Relaxed surfaces of Rh3Bi4 (C2/m)

Miller indices refer to the conventional cell with roughly a = 13.5 Å, b = 4.1 Å, c = 6.4 Å, beta = 112.5°. A slab's termination, or an adsorbate's site, needn't be the most stable one. Unless it was free, the lattice is the bulk crystal's, which may come from another functional.

A (001) slab (12 Bi and 9 Rh atoms), relaxed in r2SCAN with the first 7 atoms held:
21
Lattice="4.0858 0 0 2.0429 6.7463 0 0 0 29.8167" pbc="T T F"
Rh 2.043 0.613 13.147
Bi 2.043 5.426 13.133
Bi 4.086 2.332 13.881
Rh 4.086 4.863 14.908
Bi 2.043 0.647 15.936
Rh 4.086 2.366 16.67
Bi 2.043 4.299 16.684
Bi 2.043 2.807 7.135
Rh 4.086 4.62 7.596
Bi 2.043 6.386 7.88
Rh 4.086 2.157 8.896
Bi 4.086 4.633 10.214
Bi 2.043 1.588 10.643
Rh 2.043 6.458 10.658
Bi 4.086 1.392 19.173
Rh 2.043 3.267 19.159
Bi 4.086 5.093 19.603
Rh 2.043 0.823 20.92
Bi 2.043 3.34 21.937
Rh 4.086 5.106 22.221
Bi 4.086 0.172 22.682

A (31-1) slab (32 Bi and 24 Rh atoms), relaxed in r2SCAN:
56
Lattice="7.5917 0 0 3.3753 14.5607 0 0 0 26.235" pbc="T T F"
Bi 1.97 4.597 8.203
Bi 7.292 11.812 8.167
Bi 6.438 2.36 8.355
Bi 7.679 8.002 8.469
Bi 2.32 0.777 8.574
Bi 4.261 9.253 8.692
Rh 8.178 14.456 8.658
Rh 2.577 7.194 8.801
Bi 10.293 12.545 8.799
Rh 9.304 10.051 9.025
Rh 3.909 2.87 9.056
Bi 4.884 5.567 9.138
Rh 7.539 0.329 9.699
Rh 1.044 2.911 10.115
Rh 6.53 9.934 10.054
Bi 8.374 14.413 11.224
Rh 6.018 2.419 11.267
Bi 2.817 7.115 11.39
Rh 3.809 9.696 11.43
Bi 5.424 11.967 11.502
Bi 3.37 3.197 11.619
Bi 8.814 10.47 11.624
Bi 7.525 4.693 11.745
Rh 10.472 12.689 11.702
Rh 4.991 5.44 11.92
Bi 5.972 8.051 12.011
Bi 0.687 0.905 12.158
Rh 7.662 12.547 13.057
Rh 2.219 5.178 13.178
Bi 5.819 2.26 14.077
Bi 3.91 9.675 14.224
Rh 4.89 12.286 14.315
Rh 7.001 5.037 14.533
Bi 9.948 13.033 14.49
Bi 8.659 7.255 14.611
Bi 6.511 14.529 14.616
Bi 4.457 5.758 14.733
Rh 6.072 8.029 14.805
Bi 7.064 10.61 14.845
Rh 0.488 0.746 14.968
Bi 1.508 3.313 15.011
Rh 5.462 0.254 16.12
Rh 3.351 7.791 16.181
Rh 6.559 2.836 16.536
Bi 4.997 12.158 17.097
Rh 2.597 0.295 17.179
Rh 8.169 7.675 17.21
Bi 7.18 5.181 17.436
Rh 7.305 10.531 17.434
Bi 5.62 8.473 17.543
Rh 1.704 3.27 17.577
Bi 4.186 2.388 17.661
Bi 9.794 9.724 17.766
Bi 7.66 0.804 17.88
Bi 7.911 13.129 18.032
Bi 2.59 5.914 18.068

A (20-1) slab (12 Bi and 9 Rh atoms), relaxed in r2SCAN:
21
Lattice="4.0858 0 0 2.0429 7.3117 0 0 0 30.9461" pbc="T T F"
Bi 2.043 1.871 8.196
Bi 2.042 5.208 9.307
Rh 4.087 0.573 9.644
Rh 4.085 3.396 9.838
Rh 4.086 6.2 10.968
Bi 2.044 1.632 11.212
Bi 4.086 4.018 12.608
Bi 2.043 6.612 12.81
Rh 2.043 4.413 14.493
Bi 2.043 1.776 14.921
Rh 0 0 15.473
Bi 4.086 5.536 16.025
Rh 4.085 2.898 16.453
Bi 4.086 0.7 18.136
Bi 2.043 3.294 18.338
Bi 4.085 5.68 19.734
Rh 2.043 1.112 19.978
Rh 2.043 3.916 21.108
Rh 2.042 6.739 21.302
Bi 4.086 2.103 21.639
Bi 4.085 5.441 22.751

A (10-1) slab (16 Bi and 12 Rh atoms), relaxed in r2SCAN:
28
Lattice="4.0858 0 0 0 12.5376 0 0 0 26.5911" pbc="T T F"
Bi 0 7.308 7.172
Bi 0 3.944 7.508
Rh 2.043 5.957 8.422
Rh 2.043 8.813 8.367
Rh 2.043 3.327 9.402
Bi 0 10.162 9.528
Bi 2.043 0.782 10.268
Bi 0 4.908 10.391
Bi 2.043 7.632 10.691
Rh 0 2.341 11.333
Rh 0 11.882 11.635
Rh 0 8.853 12.068
Bi 2.043 3.556 12.834
Bi 2.043 10.556 12.901
Bi 0 6.666 13.69
Bi 0 1.128 13.757
Rh 2.043 8.369 14.523
Rh 2.043 5.339 14.956
Rh 2.043 2.343 15.258
Bi 0 9.589 15.9
Bi 2.043 12.313 16.2
Bi 0 3.902 16.323
Bi 2.043 7.059 17.063
Rh 0 1.357 17.189
Rh 0 8.408 18.224
Rh 0 11.265 18.169
Bi 2.043 0.74 19.083
Bi 2.043 9.913 19.419
